Relaxed surfaces of BaBeGeO4 (P31c)

Miller indices refer to the conventional cell with roughly a = 5.0 Å, c = 8.8 Å. A slab's termination, or an adsorbate's site, needn't be the most stable one. Unless it was free, the lattice is the bulk crystal's, which may come from another functional.

A (10-10) slab (6 Ba, 6 Be, 6 Ge and 24 O atoms), relaxed in r2SCAN:
42
Lattice="5.0491 0 0 0 8.7393 0 0 0 29.0467" pbc="T T F"
O 4.561 5.086 8.153
Ba 2.133 6.167 8.205
O 1.556 0.064 9.318
O 4.901 2.268 9.369
Ge 4.958 4.005 9.464
Be 0.195 0.808 9.59
O 1.6 4.382 9.836
O 4.268 8.734 10.504
Ge 2.56 8.414 10.71
O 2.489 6.647 10.818
O 4.046 4.42 10.936
Be 2.515 4.916 11.026
O 1.907 0.318 12.198
Ba 5.029 6.563 12.285
Ba 0.024 2.308 12.36
O 1.858 4.676 12.481
O 4.134 0.158 13.711
Be 2.568 0.649 13.675
O 2.486 2.299 13.846
Ge 2.559 4.048 13.944
O 4.257 4.422 14.11
O 1.733 0.052 14.937
Ge 0.035 8.418 15.103
O 5.01 6.669 15.201
O 1.61 4.528 15.336
Be 0.043 5.019 15.372
O 4.383 0.306 16.566
Ba 2.549 6.677 16.687
Ba 2.504 2.194 16.761
O 4.431 4.687 16.849
Be 5.039 0.546 18.021
O 1.521 0.05 18.111
O 5.014 2.277 18.228
Ge 0.036 4.044 18.336
O 1.743 4.364 18.543
O 4.124 0.012 19.211
Be 2.72 5.178 19.456
Ge 2.434 8.375 19.583
O 4.081 4.434 19.729
O 2.376 6.638 19.678
Ba 4.658 1.797 20.842
O 2.037 0.716 20.893

A (10-10) slab (6 Ba, 6 Be, 6 Ge and 24 O atoms), relaxed in r2SCAN:
42
Lattice="5.0491 0 0 0 8.7393 0 0 0 28.9179" pbc="T T F"
O 2.023 3.822 7.702
Ba 4.986 2.374 7.923
O 4.159 0.27 9.403
Ge 2.443 3.755 9.37
O 2.116 1.969 9.602
Be 2.661 0.543 9.722
O 4.159 3.943 9.689
O 1.753 8.284 10.436
Ge 0.013 8.13 10.649
O 1.542 4.459 10.684
O 4.719 6.435 10.74
Be 4.999 4.823 10.787
O 4.495 0.063 12.179
O 4.426 4.418 12.312
Ba 2.524 6.376 12.272
Ba 2.61 2.137 12.355
Be 0.083 0.449 13.631
O 1.662 0.022 13.724
O 5.028 2.111 13.769
Ge 0.07 3.868 13.808
O 1.771 4.236 13.995
O 4.296 8.606 14.923
O 2.503 6.481 15.148
Ge 2.594 8.237 15.11
O 4.187 4.392 15.194
Be 2.608 4.819 15.287
O 1.902 0.048 16.606
Ba 0 2.006 16.645
Ba 0.086 6.507 16.563
O 1.97 4.433 16.739
Be 2.475 0.453 18.131
O 4.066 0.09 18.234
O 2.195 2.065 18.177
Ge 2.537 3.76 18.269
O 4.277 3.914 18.482
Be 0.137 4.913 19.195
O 1.635 8.313 19.229
O 4.641 6.339 19.316
O 1.634 4.64 19.515
Ge 4.968 8.125 19.548
Ba 2.461 6.743 20.995
O 4.548 8.192 21.216

A (0001) slab (4 Ba, 4 Be, 4 Ge and 16 O atoms), relaxed in r2SCAN with the first 14 atoms held:
28
Lattice="5.0491 0 0 -2.5245 4.3726 0 0 0 31.6895" pbc="T T F"
Ba 0 0 12.27
O 2.525 1.458 12.338
Ge 2.525 1.458 14.091
O -0.852 1.605 14.577
O 1.561 2.832 14.577
O -0.708 4.308 14.577
Be 0 2.915 15.05
Ba 0 0 16.639
O 0 2.915 16.707
Ge 0 2.915 18.461
O 1.816 0.064 18.946
O 4.085 1.541 18.946
O 1.672 2.768 18.946
Be 2.525 1.458 19.42
O 0 2.915 7.91
Ba 0 0 8.096
Ge 0 2.915 9.67
O 1.804 0.07 10.16
O 4.086 1.527 10.16
O 1.683 2.775 10.16
Be 2.525 1.458 10.718
Ba 0 0 21.124
O 2.525 1.458 21.052
Ge 2.525 1.458 22.84
O -0.842 1.644 23.209
O 1.522 2.821 23.209
O -0.68 4.28 23.209
Be 0 2.915 23.36
